Relaxed crystal structures

CsNi12Ge4Te8 (P-6m2), relaxed in r2SCAN+rVV10:
{"group": "P-6m2", "cell": {"a": 7.809, "c": 11.163}, "sites": [["Cs", "1b", 0, 0, 0.5], ["Ge", "1a", 0, 0, 0], ["Ge", "3j", 0.5004, 0.4996, 0], ["Ni", "1e", "2/3", "1/3", 0], ["Ni", "3j", 0.1664, 0.8336, 0], ["Ni", "2h", "1/3", "2/3", 0.1184], ["Ni", "6n", 0.833, 0.167, 0.1201], ["Te", "2i", "2/3", "1/3", 0.2322], ["Te", "6n", 0.1685, 0.8315, 0.2302]]}

CsNi27Ge9Te18 (P-6m2), relaxed in r2SCAN+rVV10:
{"group": "P-6m2", "cell": {"a": 11.693, "c": 10.607}, "sites": [["Cs", "1b", 0, 0, 0.5], ["Ge", "1a", 0, 0, 0], ["Ge", "1c", "1/3", "2/3", 0], ["Ge", "1e", "2/3", "1/3", 0], ["Ge", "6l", 0.3338, 0.0006, 0], ["Ni", "3j", 0.1111, 0.8889, 0], ["Ni", "3j", 0.4448, 0.5552, 0], ["Ni", "3j", 0.7777, 0.2223, 0], ["Ni", "6n", 0.2238, 0.7762, 0.1248], ["Ni", "6n", 0.5556, 0.4444, 0.1263], ["Ni", "6n", 0.8886, 0.1114, 0.1265], ["Te", "6n", 0.1144, 0.8856, 0.2409], ["Te", "6n", 0.4445, 0.5555, 0.2442], ["Te", "6n", 0.7775, 0.2225, 0.2445]]}

CsNi27Sn9Te18 (P-6m2), relaxed in r2SCAN+rVV10:
{"group": "P-6m2", "cell": {"a": 12.349, "c": 10.011}, "sites": [["Cs", "1b", 0, 0, 0.5], ["Sn", "1a", 0, 0, 0], ["Sn", "1c", "1/3", "2/3", 0], ["Sn", "1e", "2/3", "1/3", 0], ["Sn", "6l", 0.3337, 0.0004, 0], ["Ni", "3j", 0.111, 0.889, 0], ["Ni", "3j", 0.4447, 0.5553, 0], ["Ni", "3j", 0.7777, 0.2223, 0], ["Ni", "6n", 0.224, 0.776, 0.1349], ["Ni", "6n", 0.5557, 0.4443, 0.1366], ["Ni", "6n", 0.8883, 0.1117, 0.1367], ["Te", "6n", 0.1154, 0.8846, 0.2485], ["Te", "6n", 0.4443, 0.5557, 0.2516], ["Te", "6n", 0.7774, 0.2226, 0.252]]}

CsNi27Ge9Te18 (R3m), relaxed in r2SCAN+rVV10:
{"group": "R3m", "cell": {"a": 11.705, "c": 31.531}, "sites": [["Cs", "3a", 0, 0, 0.166], ["Ge", "3a", 0, 0, 0.9993], ["Ge", "3a", 0, 0, 0.332], ["Ge", "3a", 0, 0, 0.6669], ["Ge", "18c", 0.3332, 0.0003, -0.0006], ["Ni", "9b", 0.111, 0.889, 0.9984], ["Ni", "9b", 0.4447, 0.5553, -0.0002], ["Ni", "9b", 0.7779, 0.2221, 0], ["Ni", "9b", 0.2236, 0.7764, 0.0411], ["Ni", "9b", 0.5556, 0.4444, 0.0425], ["Ni", "9b", 0.889, 0.111, 0.0417], ["Ni", "9b", 0.2222, 0.7778, 0.9565], ["Ni", "9b", 0.5573, 0.4427, 0.9579], ["Ni", "9b", 0.8885, 0.1115, 0.9565], ["Te", "9b", 0.1144, 0.8856, 0.0798], ["Te", "9b", 0.4442, 0.5558, 0.0814], ["Te", "9b", 0.7779, 0.2221, 0.0818], ["Te", "9b", 0.1109, 0.8891, 0.9169], ["Te", "9b", 0.4482, 0.5518, 0.9187], ["Te", "9b", 0.7774, 0.2226, 0.9177]]}

CsNi27Ge9Te18 (P-6m2), relaxed in r2SCAN+rVV10:
{"group": "P-6m2", "cell": {"a": 11.687, "c": 10.809}, "sites": [["Cs", "1b", 0, 0, 0.5], ["Ni", "2g", 0, 0, 0.125], ["Ni", "2h", "1/3", "2/3", 0.1242], ["Ni", "2i", "2/3", "1/3", 0.1238], ["Ni", "12o", 0.335, 0.0007, 0.1231], ["Ni", "3j", 0.1111, 0.8889, 0], ["Ni", "3j", 0.4443, 0.5557, 0], ["Ni", "3j", 0.7778, 0.2222, 0], ["Ge", "3j", 0.2225, 0.7775, 0], ["Ge", "3j", 0.5556, 0.4444, 0], ["Ge", "3j", 0.8889, 0.1111, 0], ["Te", "6n", 0.1136, 0.8864, 0.237], ["Te", "6n", 0.4445, 0.5555, 0.2397], ["Te", "6n", 0.7776, 0.2224, 0.2397]]}
